Relaxed structures from a DFT study of the Ta-terminated rock-salt TaN(111) / fcc Cu(111) junction

They can include metastable forms and reference structures, such as a clean host or a free molecule. Learned potentials proposed many of the starting structures, and made any amorphous part.

The stack (65 Cu, 36 N and 36 Ta atoms), relaxed in r2SCAN under constraints:
137
Lattice="9.2216 0 0 -4.6108 7.9861 0 0 0 33" pbc="T T F"
N 1.537 0.887 6.5
N 4.611 0.887 6.5
N 7.685 0.887 6.5
N 0 3.549 6.5
N 3.074 3.549 6.5
N 6.148 3.549 6.5
N -1.537 6.211 6.5
N 1.537 6.211 6.5
N 4.611 6.211 6.5
Ta 0 1.775 7.791
Ta 3.074 1.775 7.791
Ta 6.148 1.775 7.791
Ta -1.537 4.437 7.791
Ta 1.537 4.437 7.791
Ta 4.611 4.437 7.791
Ta -3.074 7.099 7.791
Ta 0 7.099 7.791
Ta 3.074 7.099 7.791
N 0 0 9.083
N 3.074 0 9.083
N 6.148 0 9.083
N -1.537 2.662 9.083
N 1.537 2.662 9.083
N 4.611 2.662 9.083
N -3.074 5.324 9.083
N 0 5.324 9.083
N 3.074 5.324 9.083
Ta 4.733 0.922 10.398
Ta 7.552 0.93 10.4
Ta 0.056 3.462 10.394
Ta 3.015 3.462 10.4
Ta 6.148 3.571 10.403
Ta 1.532 1.07 10.479
Ta -1.628 6.096 10.466
Ta 4.712 6.099 10.48
Ta 1.529 6.293 10.475
N -3.049 7.243 11.642
N 3.258 7.173 11.638
N 1.531 4.429 11.716
N -0.186 7.169 11.667
N 3.2 1.743 11.785
N -0.14 1.755 11.794
N -1.465 4.326 11.798
N 4.529 4.308 11.798
N 6.14 1.824 11.878
Ta -3.093 5.386 12.809
Ta 1.547 7.801 12.845
Ta 1.531 2.61 12.927
Ta 0.058 5.438 12.969
Ta 3.02 5.44 12.954
Ta 0.105 0.002 13.067
Ta 2.985 0.02 13.103
Ta -1.516 2.649 13.214
Ta 4.547 2.618 13.212
N 4.713 0.753 14.229
N 7.609 0.784 14.212
N 6.117 3.645 14.234
N 0.083 3.636 14.277
N 2.986 3.665 14.278
N -1.518 6.124 14.253
N 4.558 6.146 14.265
N 1.535 1.016 14.418
N 1.532 6.162 14.381
Ta -3.085 7.078 15.383
Ta -0.062 1.767 15.521
Ta 3.149 1.811 15.501
Ta 6.141 1.796 15.511
Ta -1.559 4.384 15.57
Ta 4.63 4.431 15.588
Ta -0.022 7.106 15.561
Ta 3.04 7.136 15.565
Ta 1.517 4.4 15.725
Cu 0.341 0.012 17.61
Cu -1.74 7.726 17.605
Cu 7.345 0.935 17.689
Cu 4.795 1.18 17.688
Cu 1.768 2.036 17.672
Cu 6.277 3.287 17.703
Cu -0.73 5.468 17.742
Cu -3.259 5.679 17.652
Cu 3.513 5.89 17.741
Cu -0.482 3.036 17.768
Cu 3.762 3.42 17.792
Cu 1.297 6.929 17.777
Cu 1.522 4.486 18.176
Cu 3.25 1.032 19.742
Cu -3.086 7.135 19.744
Cu 3.64 7.684 19.747
Cu 5.816 0.396 19.836
Cu 0.709 1.585 19.8
Cu 7.519 2.234 19.825
Cu 5.07 2.781 19.835
Cu -2.322 4.687 19.763
Cu 4.433 5.187 19.836
Cu -0.562 6.628 19.828
Cu 2.57 3.381 19.976
Cu 0.051 4.095 19.971
Cu 1.937 5.93 19.985
Cu 1.874 0.572 21.841
Cu -2.027 6.113 21.845
Cu 4.721 6.716 21.844
Cu -0.616 1.172 21.866
Cu 6.136 1.804 21.897
Cu 3.667 2.397 21.909
Cu 1.146 3.012 21.922
Cu -1.343 3.638 21.91
Cu 5.447 4.252 21.88
Cu 2.966 4.868 21.926
Cu 0.447 5.514 21.923
Cu 2.242 7.362 21.913
Cu -0.258 7.972 21.877
Cu 0.454 0.156 23.928
Cu 7.193 0.77 23.928
Cu 4.71 1.385 23.928
Cu 2.227 1.999 23.928
Cu -0.256 2.613 23.928
Cu 6.483 3.228 23.928
Cu 4 3.842 23.928
Cu 1.518 4.456 23.928
Cu -0.965 5.071 23.928
Cu 5.774 5.685 23.928
Cu 3.291 6.299 23.928
Cu 0.808 6.914 23.928
Cu -1.674 7.528 23.928
Cu 5.774 0.361 25.976
Cu 3.291 0.975 25.976
Cu 0.808 1.589 25.976
Cu 7.547 2.204 25.976
Cu 5.065 2.818 25.976
Cu 2.582 3.432 25.976
Cu 0.099 4.047 25.976
Cu -2.384 4.661 25.976
Cu 4.355 5.275 25.976
Cu 1.872 5.89 25.976
Cu -0.61 6.504 25.976
Cu -3.093 7.118 25.976
Cu 3.646 7.733 25.976

The stack (65 Cu, 36 N and 36 Ta atoms), relaxed in r2SCAN under constraints:
137
Lattice="9.2216 0 0 -4.6108 7.9861 0 0 0 33" pbc="T T F"
N 1.537 0.887 6.5
N 4.611 0.887 6.5
N 7.685 0.887 6.5
N 0 3.549 6.5
N 3.074 3.549 6.5
N 6.148 3.549 6.5
N -1.537 6.211 6.5
N 1.537 6.211 6.5
N 4.611 6.211 6.5
Ta 0 1.775 7.791
Ta 3.074 1.775 7.791
Ta 6.148 1.775 7.791
Ta -1.537 4.437 7.791
Ta 1.537 4.437 7.791
Ta 4.611 4.437 7.791
Ta -3.074 7.099 7.791
Ta 0 7.099 7.791
Ta 3.074 7.099 7.791
N 0 0 9.083
N 3.074 0 9.083
N 6.148 0 9.083
N -1.537 2.662 9.083
N 1.537 2.662 9.083
N 4.611 2.662 9.083
N -3.074 5.324 9.083
N 0 5.324 9.083
N 3.074 5.324 9.083
Ta 1.538 0.755 10.389
Ta 4.628 0.907 10.419
Ta 7.656 0.894 10.418
Ta 6.157 3.53 10.42
Ta -1.65 6.278 10.391
Ta 4.723 6.279 10.389
Ta -0.143 3.475 10.522
Ta 3.214 3.47 10.523
Ta 1.535 6.367 10.521
N 1.538 4.432 11.397
N 0.075 1.635 11.761
N 2.987 1.633 11.775
N -1.617 4.584 11.782
N 4.691 4.577 11.77
N -0.158 7.105 11.768
N 3.234 7.1 11.773
N 6.146 1.774 11.857
N -3.076 7.098 11.881
Ta -1.424 2.732 12.886
Ta 4.492 2.726 12.884
Ta 1.526 2.811 12.945
Ta 0.137 5.26 12.947
Ta 2.943 5.251 12.945
Ta 1.54 7.855 12.897
Ta -3.084 5.388 13.213
Ta -1.589 7.945 13.211
Ta -4.557 7.961 13.209
N 4.666 0.919 14.19
N 7.629 0.93 14.191
N 6.14 3.484 14.189
N 1.554 1.111 14.301
N -1.353 6.082 14.304
N 4.403 6.118 14.305
N 0.02 3.562 14.368
N 3.056 3.567 14.363
N 1.529 6.184 14.377
Ta -3.075 7.101 15.4
Ta 6.144 1.779 15.536
Ta -0.056 1.727 15.572
Ta 3.16 1.764 15.572
Ta -1.597 4.368 15.572
Ta 4.682 4.419 15.573
Ta -0.021 7.175 15.573
Ta 3.038 7.187 15.571
Ta 1.541 4.427 15.655
Cu 0.348 0.001 17.651
Cu 7.341 0.916 17.728
Cu 4.789 1.182 17.728
Cu 1.787 2.015 17.722
Cu 6.284 3.257 17.727
Cu -0.723 5.439 17.725
Cu 5.959 5.646 17.655
Cu 3.498 5.889 17.725
Cu -1.729 7.694 17.653
Cu -0.482 3.003 17.787
Cu 3.77 3.433 17.786
Cu 1.279 6.908 17.794
Cu 1.513 4.454 18.132
Cu 3.237 1.011 19.768
Cu 0.687 1.564 19.821
Cu 7.505 2.221 19.846
Cu 5.057 2.763 19.847
Cu -2.325 4.673 19.769
Cu 4.425 5.172 19.829
Cu -0.569 6.605 19.828
Cu -3.094 7.109 19.765
Cu 3.632 7.654 19.766
Cu 5.813 0.371 19.851
Cu 2.56 3.369 19.97
Cu 0.054 4.08 19.971
Cu 1.925 5.892 19.977
Cu 1.858 0.555 21.855
Cu -0.633 1.152 21.882
Cu 6.121 1.786 21.91
Cu 3.652 2.382 21.917
Cu 1.138 2.996 21.928
Cu -1.351 3.625 21.917
Cu 5.436 4.237 21.886
Cu 2.954 4.851 21.931
Cu 0.437 5.497 21.93
Cu -2.035 6.094 21.857
Cu 4.708 6.696 21.857
Cu 2.229 7.336 21.918
Cu -0.271 7.953 21.885
Cu 0.44 0.141 23.938
Cu 7.179 0.755 23.938
Cu 4.696 1.369 23.938
Cu 2.213 1.984 23.938
Cu -0.27 2.598 23.938
Cu 6.469 3.212 23.938
Cu 3.986 3.827 23.938
Cu 1.504 4.441 23.938
Cu -0.979 5.055 23.938
Cu 5.76 5.669 23.938
Cu 3.277 6.284 23.938
Cu 0.794 6.898 23.938
Cu -1.688 7.512 23.938
Cu 5.76 0.345 25.986
Cu 3.277 0.96 25.986
Cu 0.794 1.574 25.986
Cu 7.533 2.188 25.986
Cu 5.051 2.803 25.986
Cu 2.568 3.417 25.986
Cu 0.085 4.031 25.986
Cu -2.398 4.646 25.986
Cu 4.341 5.26 25.986
Cu 1.858 5.874 25.986
Cu -0.624 6.489 25.986
Cu -3.107 7.103 25.986
Cu 3.632 7.717 25.986

The stack (65 Cu, 36 N and 36 Ta atoms), relaxed in r2SCAN under constraints:
137
Lattice="9.2216 0 0 -4.6108 7.9861 0 0 0 33" pbc="T T F"
N 1.537 0.887 6.5
N 4.611 0.887 6.5
N 7.685 0.887 6.5
N 0 3.549 6.5
N 3.074 3.549 6.5
N 6.148 3.549 6.5
N -1.537 6.211 6.5
N 1.537 6.211 6.5
N 4.611 6.211 6.5
Ta 0 1.775 7.791
Ta 3.074 1.775 7.791
Ta 6.148 1.775 7.791
Ta -1.537 4.437 7.791
Ta 1.537 4.437 7.791
Ta 4.611 4.437 7.791
Ta -3.074 7.099 7.791
Ta 0 7.099 7.791
Ta 3.074 7.099 7.791
N 0 0 9.083
N 3.074 0 9.083
N 6.148 0 9.083
N -1.537 2.662 9.083
N 1.537 2.662 9.083
N 4.611 2.662 9.083
N -3.074 5.324 9.083
N 0 5.324 9.083
N 3.074 5.324 9.083
Ta 1.427 0.855 10.416
Ta 7.828 0.972 10.396
Ta 3.154 3.429 10.443
Ta 6.128 3.482 10.383
Ta -0.013 3.574 10.404
Ta -1.481 6.093 10.434
Ta 4.611 1.066 10.486
Ta 1.407 6.108 10.512
Ta 4.676 6.31 10.464
N 2.946 7.148 11.54
N -0.1 7.239 11.644
N 4.628 4.461 11.691
N 2.933 1.712 11.785
N 6.287 1.742 11.807
N 1.629 4.3 11.782
N -1.581 4.362 11.836
N -2.888 7.139 11.759
N 0.03 1.816 11.878
Ta 0.082 5.402 12.842
Ta 4.6 2.624 12.893
Ta 4.575 7.801 12.873
Ta 3.127 5.444 12.965
Ta 6.08 5.406 13.017
Ta 1.487 7.879 13
Ta 3.168 0.055 13.147
Ta -1.515 2.632 13.208
Ta 1.624 2.632 13.212
N 1.424 0.757 14.222
N 7.729 0.78 14.236
N 0.034 3.654 14.239
N -1.54 6.152 14.239
N 4.776 0.987 14.346
N 6.116 3.599 14.27
N 3.209 3.661 14.289
N 1.606 6.105 14.335
N 4.613 6.154 14.415
Ta 0.038 7.077 15.416
Ta 3.105 1.73 15.453
Ta 0.028 1.795 15.501
Ta 6.27 1.809 15.582
Ta -1.473 4.437 15.574
Ta 1.566 4.354 15.588
Ta -3.05 7.108 15.579
Ta 3.094 7.123 15.576
Ta 4.69 4.378 15.725
Cu -1.186 7.979 17.627
Cu 1.198 0.885 17.673
Cu 7.897 1.193 17.692
Cu 4.862 1.985 17.748
Cu 2.637 2.968 17.704
Cu 0.174 3.262 17.693
Cu -0.143 5.656 17.676
Cu 1.367 7.717 17.651
Cu 6.844 3.46 17.764
Cu 2.361 5.464 17.778
Cu -2.587 5.883 17.801
Cu 4.372 6.88 17.766
Cu 4.59 4.454 18.176
Cu 4.953 0.533 19.809
Cu 2.53 1.218 19.758
Cu 0.023 1.788 19.778
Cu 6.718 2.291 19.846
Cu 1.736 3.713 19.819
Cu -0.754 4.246 19.774
Cu 1.073 6.126 19.83
Cu -1.365 6.698 19.816
Cu 2.884 7.879 19.774
Cu -3.77 7.329 19.857
Cu 4.224 2.979 19.971
Cu 6.083 4.818 19.98
Cu 3.563 5.536 19.989
Cu 8.885 0.355 21.859
Cu 6.405 0.94 21.884
Cu 3.916 1.552 21.913
Cu 1.438 2.196 21.852
Cu -1.044 2.806 21.858
Cu 5.702 3.397 21.931
Cu 3.188 4.038 21.929
Cu 0.71 4.654 21.877
Cu -1.729 5.281 21.913
Cu 5 5.899 21.934
Cu 2.477 6.512 21.922
Cu 0.017 7.111 21.895
Cu -2.444 7.742 21.889
Cu 3.569 0.154 23.936
Cu 1.087 0.769 23.936
Cu 7.825 1.383 23.936
Cu 5.343 1.997 23.936
Cu 2.86 2.612 23.936
Cu 0.377 3.226 23.936
Cu -2.105 3.84 23.936
Cu 4.633 4.455 23.936
Cu 2.151 5.069 23.936
Cu -0.332 5.683 23.936
Cu -2.815 6.298 23.936
Cu 3.924 6.912 23.936
Cu 1.441 7.526 23.936
Cu 4.988 0.564 25.984
Cu 2.505 1.178 25.984
Cu 0.023 1.793 25.984
Cu 6.761 2.407 25.984
Cu 4.279 3.021 25.984
Cu 1.796 3.635 25.984
Cu -0.687 4.25 25.984
Cu 6.052 4.864 25.984
Cu 3.569 5.478 25.984
Cu 1.087 6.093 25.984
Cu -1.396 6.707 25.984
Cu -3.879 7.321 25.984
Cu 2.86 7.936 25.984

The stack (65 Cu, 36 N and 36 Ta atoms), relaxed in r2SCAN under constraints:
137
Lattice="9.2216 0 0 -4.6108 7.9861 0 0 0 33" pbc="T T F"
N 1.537 0.887 6.5
N 4.611 0.887 6.5
N 7.685 0.887 6.5
N 0 3.549 6.5
N 3.074 3.549 6.5
N 6.148 3.549 6.5
N -1.537 6.211 6.5
N 1.537 6.211 6.5
N 4.611 6.211 6.5
Ta 0 1.775 7.791
Ta 3.074 1.775 7.791
Ta 6.148 1.775 7.791
Ta -1.537 4.437 7.791
Ta 1.537 4.437 7.791
Ta 4.611 4.437 7.791
Ta -3.074 7.099 7.791
Ta 0 7.099 7.791
Ta 3.074 7.099 7.791
N 0 0 9.083
N 3.074 0 9.083
N 6.148 0 9.083
N -1.537 2.662 9.083
N 1.537 2.662 9.083
N 4.611 2.662 9.083
N -3.074 5.324 9.083
N 0 5.324 9.083
N 3.074 5.324 9.083
Ta 7.749 0.827 10.394
Ta 1.419 0.961 10.383
Ta 0.083 3.508 10.394
Ta 3.015 3.554 10.389
Ta 1.63 6.173 10.416
Ta 4.583 6.261 10.392
Ta 4.61 1.044 10.518
Ta 6.098 3.574 10.489
Ta -1.681 6.135 10.522
N -0.021 7.104 11.412
N 6.324 1.741 11.756
N -0.024 1.784 11.843
N 2.916 1.789 11.784
N -1.419 4.309 11.751
N 1.521 4.424 11.839
N 4.434 4.538 11.799
N 3.08 7.112 11.849
N -3.168 7.239 11.788
Ta 4.64 2.635 12.795
Ta -3.036 5.324 12.794
Ta -1.43 7.928 12.948
Ta -0.038 5.516 12.969
Ta 1.352 7.921 12.96
Ta 9.166 0.075 13.196
Ta -1.493 2.647 13.186
Ta 1.449 2.663 13.193
Ta 2.935 5.392 13.178
N 3.147 3.517 14.215
N 6.07 3.602 14.187
N 4.655 6.164 14.215
N 1.668 0.794 14.275
N 7.434 0.826 14.299
N 4.552 0.953 14.307
N -0.034 3.799 14.303
N -1.621 6.223 14.311
N 1.405 6.308 14.463
Ta -0.042 1.8 15.388
Ta 1.582 4.441 15.532
Ta 3.118 7.113 15.544
Ta 3.009 1.85 15.588
Ta 6.067 1.88 15.564
Ta -1.635 4.418 15.562
Ta 4.579 4.455 15.551
Ta -3.163 7.079 15.594
Ta -0.115 7.164 15.64
Cu 1.323 2.363 17.65
Cu -1.21 2.675 17.645
Cu -0.18 0.332 17.651
Cu 6.586 0.564 17.706
Cu 5.789 3.591 17.725
Cu 3.231 3.832 17.721
Cu 0.241 4.673 17.705
Cu 4.745 5.929 17.731
Cu 2.366 0.116 17.763
Cu 4.36 1.583 17.781
Cu -2.025 5.679 17.782
Cu 2.25 6.084 17.778
Cu 0.014 7.097 18.11
Cu 2.504 1.297 19.846
Cu -0.027 1.785 19.768
Cu 6.7 2.319 19.759
Cu 4.272 3.033 19.836
Cu 1.693 3.674 19.77
Cu -0.851 4.222 19.818
Cu 5.977 4.879 19.839
Cu 3.529 5.423 19.843
Cu -3.851 7.338 19.773
Cu 2.895 7.826 19.829
Cu 4.993 0.563 19.965
Cu 1.04 6.029 19.97
Cu -1.464 6.741 19.96
Cu 8.872 0.353 21.871
Cu 6.413 0.953 21.906
Cu 3.892 1.596 21.915
Cu 1.387 2.208 21.875
Cu -1.089 2.79 21.868
Cu 5.675 3.409 21.876
Cu 3.161 4.025 21.88
Cu 0.663 4.616 21.908
Cu -1.804 5.257 21.909
Cu 4.953 5.895 21.882
Cu 2.485 6.481 21.916
Cu -0.013 7.105 21.943
Cu -2.508 7.762 21.908
Cu 3.54 0.151 23.934
Cu 1.057 0.766 23.934
Cu 7.796 1.38 23.934
Cu 5.313 1.994 23.934
Cu 2.831 2.609 23.934
Cu 0.348 3.223 23.934
Cu -2.135 3.837 23.934
Cu 4.604 4.451 23.934
Cu 2.121 5.066 23.934
Cu -0.361 5.68 23.934
Cu -2.844 6.294 23.934
Cu 3.895 6.909 23.934
Cu 1.412 7.523 23.934
Cu 4.959 0.561 25.982
Cu 2.476 1.175 25.982
Cu -0.007 1.789 25.982
Cu 6.732 2.404 25.982
Cu 4.249 3.018 25.982
Cu 1.767 3.632 25.982
Cu -0.716 4.247 25.982
Cu 6.023 4.861 25.982
Cu 3.54 5.475 25.982
Cu 1.057 6.09 25.982
Cu -1.426 6.704 25.982
Cu -3.908 7.318 25.982
Cu 2.831 7.933 25.982

The stack (64 Cu, 36 N and 36 Ta atoms), relaxed in r2SCAN under constraints:
136
Lattice="9.2216 0 0 -4.6108 7.9861 0 0 0 33" pbc="T T F"
N 1.537 0.887 6.5
N 4.611 0.887 6.5
N 7.685 0.887 6.5
N 0 3.549 6.5
N 3.074 3.549 6.5
N 6.148 3.549 6.5
N -1.537 6.211 6.5
N 1.537 6.211 6.5
N 4.611 6.211 6.5
Ta 0 1.775 7.791
Ta 3.074 1.775 7.791
Ta 6.148 1.775 7.791
Ta -1.537 4.437 7.791
Ta 1.537 4.437 7.791
Ta 4.611 4.437 7.791
Ta -3.074 7.099 7.791
Ta 0 7.099 7.791
Ta 3.074 7.099 7.791
N 0 0 9.083
N 3.074 0 9.083
N 6.148 0 9.083
N -1.537 2.662 9.083
N 1.537 2.662 9.083
N 4.611 2.662 9.083
N -3.074 5.324 9.083
N 0 5.324 9.083
N 3.074 5.324 9.083
Ta 1.513 0.821 10.413
Ta 4.48 0.976 10.396
Ta 3.208 3.479 10.447
Ta 6.001 3.572 10.43
Ta -1.492 6.231 10.385
Ta 4.686 6.316 10.422
Ta 7.836 0.813 10.503
Ta 0.021 3.7 10.47
Ta 1.381 6.141 10.482
N 6.183 1.703 11.507
N 0.081 1.927 11.735
N 1.666 4.341 11.748
N -1.615 4.441 11.708
N 3.002 6.932 11.669
N 3.02 1.78 11.849
N 4.549 4.561 11.796
N -0.032 7.238 11.799
N -3.029 7.084 11.876
Ta 9.067 0.073 12.878
Ta 4.783 2.671 12.943
Ta 0.038 5.33 12.858
Ta 6.266 0.1 13
Ta 7.582 2.626 12.999
Ta 6.127 5.207 13.115
Ta 2.987 5.313 13.137
Ta 3.116 0.091 13.2
Ta 1.533 2.721 13.175
N 1.405 0.842 14.225
N -1.523 6.199 14.208
N 4.62 6.292 14.195
N 3.238 3.461 14.265
N -0.156 3.579 14.258
N 1.468 6.357 14.281
N 4.783 0.971 14.393
N 7.62 0.984 14.458
N 6.17 3.403 14.493
Ta 1.526 4.469 15.356
Ta 3.044 1.733 15.496
Ta 0.033 1.805 15.535
Ta 4.593 4.487 15.509
Ta -3.076 7.105 15.513
Ta -0.044 7.091 15.55
Ta 3.123 7.124 15.527
Ta -1.568 4.511 15.579
Ta 6.085 1.778 15.983
Cu 1.355 3.009 17.581
Cu 2.871 5.078 17.573
Cu 0.359 5.331 17.597
Cu 4.127 0.412 17.709
Cu 1.675 0.621 17.659
Cu 8.399 0.738 17.7
Cu 3.921 2.82 17.653
Cu -1.154 3.157 17.693
Cu 5.905 4.248 17.717
Cu -1.862 6.271 17.685
Cu 4.802 6.501 17.666
Cu 1.752 7.429 17.669
Cu 4.774 1.491 19.749
Cu 2.358 2.051 19.67
Cu -0.128 2.532 19.743
Cu 4.077 4.002 19.721
Cu 1.553 4.478 19.677
Cu -0.955 4.996 19.686
Cu 3.244 6.403 19.67
Cu 0.702 6.916 19.737
Cu 0.477 0.134 19.761
Cu 7.151 0.797 19.753
Cu 6.563 3.204 19.776
Cu 5.853 5.726 19.76
Cu -1.677 7.591 19.76
Cu 5.792 0.386 21.781
Cu 3.336 1.011 21.778
Cu 0.885 1.613 21.779
Cu 7.6 2.228 21.788
Cu 5.095 2.872 21.784
Cu 2.623 3.477 21.751
Cu 0.144 4.066 21.756
Cu -2.352 4.688 21.785
Cu 4.373 5.345 21.772
Cu 1.893 5.922 21.75
Cu -0.601 6.507 21.779
Cu -3.059 7.15 21.805
Cu 3.671 7.772 21.778
Cu 1.905 0.594 23.814
Cu -0.578 1.209 23.814
Cu 6.161 1.823 23.814
Cu 3.678 2.437 23.814
Cu 1.195 3.051 23.814
Cu -1.288 3.666 23.814
Cu 5.451 4.28 23.814
Cu 2.969 4.894 23.814
Cu 0.486 5.509 23.814
Cu -1.997 6.123 23.814
Cu 4.742 6.737 23.814
Cu 2.259 7.352 23.814
Cu -0.224 7.966 23.814
Cu 0.486 0.185 25.861
Cu 7.225 0.799 25.861
Cu 4.742 1.413 25.861
Cu 2.259 2.028 25.861
Cu -0.224 2.642 25.861
Cu 6.515 3.256 25.861
Cu 4.033 3.871 25.861
Cu 1.55 4.485 25.861
Cu -0.933 5.099 25.861
Cu 5.806 5.714 25.861
Cu 3.323 6.328 25.861
Cu 0.84 6.942 25.861
Cu -1.642 7.556 25.861

The stack (63 Cu, 36 N and 36 Ta atoms), relaxed in r2SCAN under constraints:
135
Lattice="9.2216 0 0 -4.6108 7.9861 0 0 0 33" pbc="T T F"
N 1.537 0.887 6.5
N 4.611 0.887 6.5
N 7.685 0.887 6.5
N 0 3.549 6.5
N 3.074 3.549 6.5
N 6.148 3.549 6.5
N -1.537 6.211 6.5
N 1.537 6.211 6.5
N 4.611 6.211 6.5
Ta 0 1.775 7.791
Ta 3.074 1.775 7.791
Ta 6.148 1.775 7.791
Ta -1.537 4.437 7.791
Ta 1.537 4.437 7.791
Ta 4.611 4.437 7.791
Ta -3.074 7.099 7.791
Ta 0 7.099 7.791
Ta 3.074 7.099 7.791
N 0 0 9.083
N 3.074 0 9.083
N 6.148 0 9.083
N -1.537 2.662 9.083
N 1.537 2.662 9.083
N 4.611 2.662 9.083
N -3.074 5.324 9.083
N 0 5.324 9.083
N 3.074 5.324 9.083
Ta 7.743 0.903 10.391
Ta 4.711 1.001 10.424
Ta 6.119 3.522 10.41
Ta -0.145 3.647 10.407
Ta -1.447 6.131 10.425
Ta 1.415 6.219 10.447
Ta 4.661 6.326 10.432
Ta 1.375 0.794 10.496
Ta 3.233 3.496 10.502
N 1.563 4.318 11.544
N 3.015 1.612 11.609
N 3.053 7.09 11.687
N -0.11 7.239 11.743
N -0.038 1.921 11.79
N 4.686 4.587 11.802
N -2.965 6.997 11.783
N 6.21 1.773 11.856
N -1.579 4.433 11.874
Ta 0.037 0.029 12.887
Ta 4.474 2.7 12.868
Ta 0.173 5.383 12.906
Ta 1.664 2.679 12.985
Ta 2.943 5.308 12.986
Ta 1.519 7.852 13.029
Ta 2.995 0.042 13.125
Ta -1.501 2.696 13.21
Ta -3.036 5.392 13.21
N 4.672 0.886 14.224
N 6.019 3.506 14.205
N 7.658 0.77 14.269
N 1.423 0.973 14.334
N 0.137 3.665 14.283
N -1.309 6.243 14.291
N 4.462 6.252 14.254
N 3.022 3.677 14.382
N 1.568 6.216 14.468
Ta 3.093 1.821 15.418
Ta -1.558 4.453 15.448
Ta -3.056 7.121 15.422
Ta -0.079 1.811 15.496
Ta 6.142 1.816 15.505
Ta 4.644 4.478 15.52
Ta 0.029 7.18 15.706
Ta 1.453 4.497 15.787
Ta 3.113 7.119 15.76
Cu 2.743 0.051 17.584
Cu 0.239 0.382 17.625
Cu 4.511 1.803 17.619
Cu 1.79 2.423 17.6
Cu -0.558 3.205 17.637
Cu 6.201 3.599 17.612
Cu 5.414 5.951 17.626
Cu 7.041 0.922 17.704
Cu 3.369 4.343 17.714
Cu -1.101 5.696 17.662
Cu 1.528 6.332 17.761
Cu 4.094 0.342 19.649
Cu 1.593 0.981 19.676
Cu -0.84 1.63 19.658
Cu 5.883 2.188 19.681
Cu 3.347 2.785 19.666
Cu 0.893 3.495 19.663
Cu -1.625 4.106 19.688
Cu 5.081 4.631 19.686
Cu -2.367 6.539 19.65
Cu 4.37 7.105 19.664
Cu 2.612 5.307 19.775
Cu 0.15 5.914 19.759
Cu 1.938 7.733 19.766
Cu 7.978 0.188 21.739
Cu 5.471 0.791 21.747
Cu 3.007 1.385 21.729
Cu 0.532 2.023 21.729
Cu 7.264 2.63 21.726
Cu 4.779 3.232 21.729
Cu 2.302 3.84 21.744
Cu -0.194 4.458 21.747
Cu -2.683 5.089 21.727
Cu -0.924 6.931 21.738
Cu -3.394 7.546 21.726
Cu 4.076 5.702 21.751
Cu 1.574 6.316 21.78
Cu 0.17 0.589 23.776
Cu 6.909 1.204 23.776
Cu 4.427 1.818 23.776
Cu 1.944 2.432 23.776
Cu -0.539 3.047 23.776
Cu 6.2 3.661 23.776
Cu 3.717 4.275 23.776
Cu 1.234 4.889 23.776
Cu -1.248 5.504 23.776
Cu 5.491 6.118 23.776
Cu 3.008 6.732 23.776
Cu 0.525 7.347 23.776
Cu -1.958 7.961 23.776
Cu 4.072 0.384 25.824
Cu 1.589 0.999 25.824
Cu -0.894 1.613 25.824
Cu 5.845 2.227 25.824
Cu 3.362 2.842 25.824
Cu 0.88 3.456 25.824
Cu -1.603 4.07 25.824
Cu 5.136 4.685 25.824
Cu 2.653 5.299 25.824
Cu 0.17 5.913 25.824
Cu -2.312 6.528 25.824
Cu 4.427 7.142 25.824
Cu 1.944 7.756 25.824

One of the parted halves (36 N and 36 Ta atoms), relaxed in r2SCAN with the first 27 atoms held:
72
Lattice="9.2216 0 0 -4.6108 7.9861 0 0 0 33" pbc="T T F"
N 1.537 0.887 6.5
N 4.611 0.887 6.5
N 7.685 0.887 6.5
N 0 3.549 6.5
N 3.074 3.549 6.5
N 6.148 3.549 6.5
N -1.537 6.211 6.5
N 1.537 6.211 6.5
N 4.611 6.211 6.5
Ta 0 1.775 7.791
Ta 3.074 1.775 7.791
Ta 6.148 1.775 7.791
Ta -1.537 4.437 7.791
Ta 1.537 4.437 7.791
Ta 4.611 4.437 7.791
Ta -3.074 7.099 7.791
Ta 0 7.099 7.791
Ta 3.074 7.099 7.791
N 0 0 9.083
N 3.074 0 9.083
N 6.148 0 9.083
N -1.537 2.662 9.083
N 1.537 2.662 9.083
N 4.611 2.662 9.083
N -3.074 5.324 9.083
N 0 5.324 9.083
N 3.074 5.324 9.083
Ta 1.464 0.841 10.408
Ta 7.814 0.963 10.394
Ta -0.074 3.505 10.408
Ta 6.203 3.56 10.39
Ta -1.627 6.164 10.43
Ta 4.647 6.254 10.392
Ta 4.59 1.053 10.52
Ta 3.108 3.571 10.483
Ta 1.67 6.111 10.519
N 0.035 7.118 11.367
N 2.874 1.77 11.78
N 6.299 1.792 11.787
N 1.431 4.268 11.781
N 4.753 4.519 11.806
N 3.164 7.223 11.789
N 0.002 1.776 11.883
N -1.559 4.401 11.867
N -3.12 7.098 11.87
Ta 4.568 2.61 12.809
Ta 3.006 5.316 12.809
Ta 0.024 5.508 12.903
Ta -1.367 7.916 12.899
Ta 1.415 7.918 12.925
Ta -1.464 2.642 13.25
Ta -2.999 5.366 13.207
Ta 0.018 0.075 13.251
Ta 1.45 2.612 13.257
N 3.128 3.582 14.219
N 1.797 0.763 14.276
N 7.477 0.77 14.285
N 4.633 0.946 14.284
N 6.058 3.51 14.272
N 0.023 3.838 14.275
N 1.599 6.204 14.286
N 4.535 6.157 14.272
N -1.444 6.268 14.37
Ta 0.004 1.779 15.443
Ta -1.56 4.413 15.542
Ta -3.106 7.095 15.545
Ta 0.038 7.124 15.524
Ta 3.111 1.84 15.553
Ta 6.166 1.83 15.579
Ta 1.612 4.438 15.554
Ta 4.621 4.445 15.576
Ta 3.13 7.089 15.579
